Relaxed surfaces of GeO2 (Pbcn)

Miller indices refer to the conventional cell with roughly a = 4.3 Å, b = 5.3 Å, c = 9.6 Å. A slab's termination, or an adsorbate's site, needn't be the most stable one. Unless it was free, the lattice is the bulk crystal's, which may come from another functional.

A (112) slab (32 Ge and 64 O atoms), relaxed in r2SCAN:
96
Lattice="6.8538 0 0 -1.4 11.7188 0 0 0 25.0849" pbc="T T F"
O 1.407 1.111 6.985
O 5.577 10.596 7.299
O 3.2 9.543 7.385
O 0.223 3.656 7.467
O 1.777 7.326 7.762
O 5.701 1.277 7.936
O -0.675 6.252 7.885
Ge 3.977 11.057 7.919
Ge 0.265 11.296 7.914
O 3.592 0.189 7.99
Ge 0.622 2.107 8.24
O 4.586 3.852 8.435
Ge 3.234 8.092 8.424
Ge 4.113 1.943 8.53
Ge 0.126 7.714 8.453
O 2.477 2.822 8.616
Ge -0.512 4.649 8.742
O 0.69 9.575 8.666
O 5.057 8.39 8.965
Ge 2.94 4.517 9.136
O 3.629 6.213 9.315
O 1.158 0.515 9.376
O 1.253 5.131 9.529
O 4.151 10.905 9.742
O -0.102 2.951 9.838
O 2.876 8.723 10.105
O 0.509 7.615 10.233
O 4.293 1.66 10.322
O 5.885 5.41 10.489
Ge 4.689 9.243 10.598
Ge 1.199 9.314 10.596
O 1.676 11.093 10.831
O 3.446 4.241 10.85
O -0.513 10.018 10.938
Ge 4.195 6.003 11.122
Ge 1.379 0.14 11.171
Ge 4.829 0.073 11.215
Ge 0.702 5.921 11.153
O 1.903 1.948 11.38
O 6.537 0.861 11.529
O 4.892 7.663 11.531
Ge 0.12 2.676 11.638
O 2.412 6.492 11.722
Ge 3.57 2.628 11.797
O 0.859 4.31 12.149
O 3.954 10.216 12.056
O 5.314 3.217 12.312
O 1.456 8.996 12.429
O 4.071 0.998 12.656
O 0.213 6.776 12.773
O 4.668 5.683 12.936
O 0.173 11.496 13.029
Ge 1.957 7.366 13.288
O 3.114 3.502 13.363
Ge 5.407 7.318 13.447
O 0.635 2.33 13.554
O -1.01 9.132 13.556
O 3.623 8.045 13.705
Ge 4.825 4.072 13.932
Ge 0.698 9.92 13.87
Ge 4.148 9.853 13.914
Ge 1.332 3.991 13.963
O 4.64 11.694 14.147
O 2.081 5.752 14.234
O 2.451 10.619 14.254
Ge 4.328 0.679 14.488
Ge 0.838 0.75 14.487
O -0.358 4.583 14.596
O 1.234 8.333 14.763
O 5.018 2.378 14.852
O 2.651 1.27 14.98
O 5.629 7.042 15.246
O -0.024 10.807 15.343
O 4.274 4.863 15.556
O 4.369 9.479 15.708
O 1.898 3.781 15.77
Ge 2.587 5.476 15.949
O 0.47 1.604 16.12
Ge 6.039 5.345 16.342
O 4.837 0.419 16.419
O 3.05 7.172 16.469
Ge 5.401 2.28 16.632
Ge 1.414 8.051 16.555
Ge 2.293 1.902 16.661
O 0.941 6.142 16.65
Ge 4.905 7.887 16.845
O -0.174 8.717 17.149
O 1.935 9.805 17.095
O 6.202 3.742 17.2
Ge 3.862 10.416 17.171
Ge 0.15 10.655 17.166
O 3.75 2.668 17.323
O 5.304 6.337 17.618
O 2.327 0.45 17.699
O 5.403 11.116 17.786
O 4.12 8.882 18.1

A (001) slab (16 Ge and 32 O atoms), relaxed in r2SCAN with the first 24 atoms held:
48
Lattice="4.3231 0 0 0 5.3184 0 0 0 32.3122" pbc="T T F"
O 3.386 1.418 11.754
O 3.098 4.077 11.754
Ge 0 0 12.549
Ge 2.162 2.659 12.549
O 1.225 1.241 13.345
O 0.937 3.9 13.345
O 3.156 2.501 14.149
O 3.328 5.16 14.149
Ge 2.162 1.053 14.951
Ge 0 3.713 14.951
O 1.167 2.501 15.754
O 0.995 5.16 15.754
O 3.098 1.241 16.558
O 3.386 3.9 16.558
Ge 0 0 17.354
Ge 2.162 2.659 17.354
O 0.937 1.418 18.149
O 1.225 4.077 18.149
O 3.328 0.158 18.953
O 3.156 2.817 18.953
Ge 0 1.606 19.756
Ge 2.162 4.265 19.756
O 0.995 0.158 20.558
O 1.167 2.817 20.558
O 2.902 1.633 6.783
O 3.583 4.292 6.783
Ge 3.82 0.419 7.711
Ge 2.665 3.078 7.711
O 0.793 1.357 8.445
O 1.369 4.017 8.445
O 3.138 0.29 9.392
O 3.347 2.949 9.392
Ge 0.043 1.585 10.138
Ge 2.118 4.244 10.138
O 0.936 0.104 10.925
O 1.226 2.764 10.925
O 3.366 1.405 21.361
O 3.119 4.064 21.361
Ge 2.194 2.639 22.154
Ge 4.291 5.298 22.154
O 1.15 1.262 22.897
O 1.011 3.921 22.897
O 2.967 2.534 23.867
O 3.518 5.194 23.867
Ge 1.743 1.454 24.598
Ge 0.418 4.113 24.598
O 0.75 2.655 25.496
O 1.411 5.315 25.496

A (111) slab (32 Ge and 64 O atoms), relaxed in r2SCAN with the first 38 atoms held:
96
Lattice="6.8538 0 0 2.7269 10.1769 0 0 0 26.6738" pbc="T T F"
O 6.032 3.016 11.825
O 5.017 5.537 11.912
O 4.322 8.082 11.888
O 0.364 0.412 12.017
Ge 4.281 3.82 11.957
Ge 7.708 3.82 11.957
Ge 2.1 1.218 12.121
Ge 5.527 1.218 12.121
O 3.836 2.024 12.225
O 1.909 7.076 12.33
Ge 2.646 8.793 12.286
Ge 6.073 8.793 12.286
O 2.605 4.531 12.354
O 7.749 9.598 12.417
O 1.35 2.507 13.283
O 7.263 5.058 13.284
O 5.336 10.11 13.39
O 6.277 7.485 13.597
Ge 2.1 5.754 13.705
Ge 5.527 5.754 13.705
O 4.777 4.022 13.812
O 5.718 1.398 14.02
O 3.791 6.449 14.125
O 2.85 9.001 14.126
O 3.305 1.91 14.992
Ge 1.554 2.714 15.124
Ge 4.981 2.714 15.124
O 2.291 4.431 15.079
O 8.449 6.976 15.055
O 7.218 9.483 15.184
Ge 2.8 0.112 15.288
Ge 6.227 0.112 15.288
O 1.109 0.919 15.392
O 6.732 3.425 15.522
O 6.036 5.97 15.497
Ge 3.346 7.688 15.453
Ge 6.773 7.688 15.453
O 5.022 8.492 15.584
O 6.14 7.229 6.775
O 4.753 9.45 7.23
O 3.517 6.284 7.312
Ge 4.475 7.73 7.447
O 4.336 3.662 7.646
O 8.992 8.726 7.602
Ge 7.421 7.972 7.663
O 5.442 1.122 7.786
O 1.838 4.142 8.467
Ge 3.629 4.957 8.609
O 2.936 1.544 8.666
Ge 4.717 2.359 8.822
O 7.799 6.579 8.76
O 6.905 9.227 8.831
O 6.595 3.159 8.935
Ge 7.035 4.904 8.993
Ge 5.196 9.903 9.004
Ge 8.67 10.05 8.973
Ge 1.389 2.367 9.068
O 0.808 0.587 9.164
O 5.404 5.655 9.164
O 4.623 8.102 9.241
O 4.044 3.63 10.11
O 3.152 6.125 10.068
O 5.289 1.091 10.247
O 9.001 8.623 10.376
Ge 8.329 6.917 10.547
Ge 4.823 6.838 10.573
O 7.56 5.133 10.692
O 1.589 2.532 10.859
O 5.503 10.136 10.917
O 6.54 7.526 10.976
O 5.486 1.364 16.433
O 4.525 3.948 16.457
O 2.634 9.032 16.572
O 3.524 6.412 16.71
Ge 6.228 4.547 17.005
Ge 2.808 4.581 16.983
O 2.049 2.888 17.093
O 2.991 0.195 17.171
O 6.997 7.996 17.254
O 7.903 5.359 17.419
Ge 5.655 1.732 18.214
Ge 2.49 1.504 18.307
O 6.455 3.297 18.287
O 5.722 5.894 18.286
O 0.582 0.878 18.418
Ge 3.996 6.573 18.439
Ge 2.802 9.248 18.372
Ge 7.426 6.778 18.487
O 4.439 8.357 18.561
O 4.05 2.308 18.686
O 3.281 4.977 18.704
Ge 6.26 9.221 18.703
O 8.045 10.04 18.744
O 2.3 7.46 18.871
O 2.744 0.302 19.663
O 6.737 7.832 19.751

A (210) slab (48 Ge and 96 O atoms), relaxed in r2SCAN:
144
Lattice="9.6081 0 0 0 11.4817 0 0 0 27.7169" pbc="T T F"
O 8.735 8.905 6.965
O 6.171 8.144 7.152
O 1.394 7.367 7.479
O 5.714 0.922 7.924
O 3.964 6.665 7.925
Ge 7.259 9.414 7.852
Ge 0.112 8.274 8.294
O 8.054 11.152 8.289
Ge 4.89 8.119 8.379
O 3.235 11.029 8.468
O 5.641 9.863 8.713
Ge 7.1 1.321 8.914
Ge 2.465 6.951 8.877
O 0.825 9.882 8.908
O 8.718 4.199 8.975
Ge 4.771 11.472 9.178
O 6.36 3.038 9.338
O 3.218 8.561 9.277
O 8.023 8.582 9.293
O 1.565 2.771 9.442
O 8.809 1.608 9.459
Ge 9.491 11.36 9.464
O 0.786 7.235 9.771
O 4.015 1.692 9.926
Ge 2.475 10.145 9.863
Ge 7.323 4.611 9.981
O 5.641 7.458 9.953
Ge 0.084 3.303 10.215
O 1.518 0.254 10.275
O 6.407 0.475 10.335
O 3.202 6.05 10.401
O 8 6.269 10.41
Ge 4.893 3.169 10.501
O 5.58 4.919 10.526
Ge 2.35 1.864 10.808
Ge 7.209 7.992 10.836
O 4.034 10.587 10.784
O 0.81 4.902 10.984
O 8.772 10.731 10.996
O 3.245 3.545 11.265
O 8.026 3.671 11.331
Ge 0.027 6.553 11.333
Ge 4.779 6.554 11.333
O 6.404 9.563 11.42
O 1.592 9.344 11.452
O 0.764 2.309 11.74
O 8.813 8.182 11.744
Ge 2.415 5.088 11.896
Ge 7.188 11.267 11.857
O 5.648 2.534 12.01
O 4.002 8.165 11.981
O 6.386 7.014 12.234
O 1.616 6.782 12.321
Ge 4.777 9.839 12.319
O 8.018 1.343 12.437
Ge 0.022 9.791 12.39
O 3.196 1.139 12.451
O 4.028 5.577 12.704
O 5.597 11.468 12.765
Ge 7.236 3.053 12.875
O 8.798 5.827 12.949
Ge 2.394 8.359 12.914
O 0.796 11.428 13.015
Ge 0.035 1.617 13.327
O 3.202 10.054 13.331
O 8.026 10.309 13.264
Ge 4.785 1.586 13.38
O 1.596 4.38 13.439
O 6.406 4.64 13.375
O 8.832 3.248 13.77
Ge 7.212 6.345 13.799
O 0.806 8.855 13.769
Ge 2.408 0.144 13.918
O 4.028 3.241 13.947
O 5.61 9.116 13.948
O 1.602 1.85 14.342
O 6.4 2.11 14.278
Ge 9.589 4.904 14.337
Ge 4.839 4.872 14.39
O 8.007 7.917 14.386
O 3.222 7.662 14.453
O 5.6 6.543 14.702
O 3.994 0.662 14.768
Ge 2.432 3.436 14.842
Ge 7.199 9.611 14.803
O 8.832 0.913 15.013
O 0.793 6.503 14.952
O 3.214 5.146 15.28
O 8 5.35 15.266
Ge 4.826 8.18 15.327
Ge 9.581 8.131 15.398
O 6.421 11.189 15.396
O 1.582 10.956 15.483
O 0.844 3.955 15.707
O 8.806 9.805 15.736
Ge 7.219 1.401 15.821
Ge 2.384 6.703 15.86
O 5.568 4.181 15.977
O 4.009 9.789 15.973
O 1.6 8.408 16.297
O 6.396 8.627 16.265
O 3.222 2.818 16.386
Ge 4.831 11.418 16.384
Ge 9.583 11.417 16.384
O 8.049 2.945 16.452
O 5.614 1.587 16.733
O 3.968 7.24 16.721
Ge 7.155 4.625 16.909
O 8.838 7.384 16.933
Ge 2.405 9.979 16.881
O 0.776 1.57 17.191
Ge 0.089 3.32 17.216
O 3.196 0.22 17.307
O 8.006 0.439 17.316
O 1.603 6.014 17.382
O 6.322 6.235 17.442
Ge 4.888 3.186 17.502
Ge 2.519 1.878 17.736
O 8.819 4.797 17.791
O 0.837 10.513 17.764
Ge 7.279 7.826 17.854
O 5.59 10.736 17.946
O 6.369 3.718 18.275
O 4.005 4.882 18.258
Ge 4.687 6.611 18.253
O 1.556 3.451 18.379
O 3.219 9.389 18.424
O 8.022 9.41 18.44
Ge 9.575 6.499 18.539
O 3.914 2.29 18.742
Ge 2.296 5.168 18.803
O 5.629 8.089 18.809
Ge 7.269 11.02 18.84
O 0.837 8.108 19.004
O 8.039 6.942 19.249
Ge 0.086 9.852 19.338
O 3.25 6.819 19.427
Ge 4.916 9.696 19.423
O 0.91 5.567 19.793
O 8.768 11.306 19.792
Ge 2.455 8.557 19.865
O 6.198 10.604 20.238
O 1.367 9.827 20.565
O 3.931 9.066 20.752
